Relaxed point defects in HgBe3Te4 (P-4m2)

Each is one defect in a periodic cell, named by the atoms that it adds and removes. Nearby atoms may have rearranged, and its site needn't be the most stable one. Unless it was free, the lattice is the bulk crystal's, which may come from another functional.

One interstitial H atom (Be24HHg8Te32, charge +1), relaxed in r2SCAN+rVV10:
65
Lattice="8.1986 8.1986 0 -8.1986 8.1986 0 0 0 11.9722" pbc="T T T"
Hg -3.95 4.123 0.014
Hg 0.192 8.172 0.006
Hg 4.235 8.244 0.05
Hg -3.88 12.323 0.023
Hg -3.83 8.243 0.068
H -0.053 0.597 1.517
Te -0.065 6.107 1.882
Te -4.159 6.172 1.883
Te 4.024 6.173 1.883
Te -0.064 10.227 1.889
Te -4.165 10.292 1.906
Te 4.038 10.294 1.908
Te -0.069 14.325 1.887
Te -0.069 2.211 1.982
Be -2.122 6.168 3.23
Be 1.987 6.17 3.231
Be 6.052 6.198 3.225
Be -2.114 10.285 3.233
Be 1.982 10.278 3.233
Be 2.004 14.389 3.222
Be 2.025 2.103 3.298
Be 6.042 10.307 3.304
Te -2.074 4.147 4.64
Te 2.041 4.146 4.638
Te -6.166 8.228 4.61
Te -2.053 8.224 4.595
Te 2.026 8.225 4.599
Te 6.13 8.233 4.612
Te -2.051 12.34 4.6
Te 2.026 12.335 4.601
Be -0.016 0.027 5.987
Be -0.015 4.139 6.008
Be 4.103 4.132 5.983
Be -4.1 8.221 5.97
Be -0.012 8.228 5.987
Be 4.075 8.227 5.977
Be -0.01 12.337 5.99
Be 4.07 12.323 5.984
Te -4.079 6.169 7.331
Te 4.103 6.177 7.338
Te -4.078 10.272 7.339
Te 4.099 10.273 7.35
Te 0.004 2.077 7.354
Te 0.009 6.186 7.372
Te 0.009 10.281 7.353
Te 0.01 14.387 7.363
Be -2.045 2.087 8.722
Be 2.05 2.089 8.71
Be -6.112 6.189 8.709
Be -2.054 6.183 8.738
Be 2.063 6.183 8.74
Be 6.129 6.168 8.719
Be -2.043 10.276 8.74
Be 2.048 10.281 8.741
Te 2.223 4.121 10.046
Te -5.905 8.242 10.026
Te -1.984 4.126 10.062
Te -1.928 8.228 10.073
Te 2.168 8.233 10.076
Te 6.165 8.217 10.053
Te -1.936 12.326 10.066
Te 2.167 12.339 10.058
Hg 0.188 15.803 11.575
Hg 0.176 4.222 11.829
Hg 0.188 12.192 11.952

One interstitial H atom (Be24HHg8Te32, charge -1), loosely relaxed in r2SCAN+rVV10:
65
Lattice="8.1986 8.1986 0 -8.1986 8.1986 0 0 0 11.9722" pbc="T T T"
Hg -3.905 8.313 0.067
Hg -3.786 12.093 0.07
Te -0.23 2.028 1.773
Te 3.917 10.228 1.812
Te -4.14 6.12 1.85
Te -0.047 6.116 1.87
Te 4.056 6.085 1.858
Te -0.113 10.222 1.87
Te -0.045 14.331 1.871
Te -4.295 10.228 1.976
Be 5.938 10.234 3.131
Be -2.112 6.115 3.214
Be 2.004 6.122 3.203
Be 6.09 6.12 3.209
Be -2.179 10.221 3.182
Be 1.928 10.208 3.211
Be 2.008 14.258 3.193
Be 1.237 1.961 3.715
Te 6.073 8.203 4.534
H 0.098 1.917 4.566
Te -2.087 4.076 4.593
Te 2.003 4.117 4.647
Te -6.074 8.057 4.604
Te -2.044 8.17 4.594
Te 2.025 8.165 4.597
Te 2.017 12.237 4.601
Te -2.067 12.267 4.595
Be 0.035 0.773 5.411
Be -0.035 4.16 6.044
Be -4.069 8.158 5.996
Be -0.01 8.186 5.987
Be 4.082 8.177 5.974
Be -4.112 12.27 5.973
Be -0.024 12.282 6.024
Be 4.075 12.272 5.97
Te 4.108 6.123 7.343
Te -4.092 10.213 7.349
Te -0.008 14.311 7.328
Te 0.022 2.124 7.419
Te -4.099 6.109 7.366
Te -0.017 6.177 7.391
Te 0.005 10.212 7.359
Te 4.104 10.221 7.353
Be 2.058 6.115 8.745
Be -2.042 10.209 8.744
Be 2.046 10.209 8.746
Be 6.143 10.221 8.75
Be -2.01 14.302 8.701
Be 1.985 14.298 8.711
Be -2.073 6.119 8.765
Be -6.127 10.231 8.778
Te 6.246 8.154 10.049
Te -1.939 4.07 10.085
Te 2.233 4.084 10.095
Te -6.009 8.152 10.065
Te -1.978 8.169 10.091
Te 2.156 8.161 10.078
Te -1.935 12.268 10.05
Te 2.141 12.263 10.065
Hg -3.953 4.096 11.942
Hg 0.23 4.093 11.933
Hg -8.012 8.169 11.921
Hg 4.289 8.131 11.968
Hg 0.157 8.173 11.963
Hg 0.165 12.278 11.964

One interstitial H atom (Be24HHg8Te32, atomic moments summing to 0.6 μB), relaxed in r2SCAN+rVV10:
65
Lattice="8.1986 8.1986 0 -8.1986 8.1986 0 0 0 11.9722" pbc="T T T"
Hg -3.943 4.122 0.004
Hg -3.913 8.22 0.022
Hg 0.184 8.22 0.015
Hg 4.328 8.222 0.006
Hg -3.912 12.323 0.005
Hg 0.178 12.369 0.022
H -0.106 0.9 1.033
Te -4.158 6.164 1.888
Te -0.059 6.162 1.876
Te 4.043 6.172 1.88
Te -4.164 10.271 1.888
Te -0.057 10.277 1.871
Te 4.049 10.264 1.886
Te -0.048 14.365 1.965
Te -0.06 2.337 2.129
Be -2.108 6.166 3.224
Be 1.991 6.167 3.219
Be 6.077 6.157 3.24
Be -2.104 10.272 3.218
Be 1.987 10.267 3.217
Be 2.005 14.351 3.247
Be 2.044 2.081 3.306
Be 6.028 10.291 3.316
Te 2.059 4.14 4.64
Te -6.149 8.207 4.626
Te -2.051 8.217 4.599
Te 2.026 8.215 4.6
Te 6.124 8.211 4.626
Te -2.071 12.311 4.615
Te 2.046 12.304 4.616
Te -2.092 4.142 4.651
Be -0.012 0.013 5.991
Be -0.012 4.129 5.997
Be 4.101 4.12 6
Be -4.092 8.21 5.989
Be -0.011 8.218 5.993
Be 4.071 8.215 5.989
Be -0.012 12.31 5.98
Be 4.072 12.311 6.005
Te -4.072 6.151 7.347
Te 4.089 6.16 7.347
Te 0.006 2.073 7.35
Te 0.009 6.171 7.374
Te -4.073 10.268 7.351
Te 0.007 10.266 7.367
Te 4.087 10.265 7.36
Te 0.009 14.355 7.353
Be -2.061 2.069 8.711
Be 2.061 2.07 8.712
Be -6.118 6.144 8.709
Be 6.122 6.138 8.705
Be -2.048 6.163 8.758
Be 2.054 6.167 8.761
Be -2.044 10.257 8.76
Be 2.044 10.253 8.766
Te -5.913 8.203 9.961
Te 6.185 8.194 9.968
Te -1.961 4.098 10.073
Te 2.175 4.099 10.066
Te -1.936 8.21 10.092
Te 2.173 8.21 10.101
Te -1.933 12.316 10.078
Te 2.146 12.313 10.079
Hg 0.196 16.085 11.66
Hg 0.169 4.134 11.914
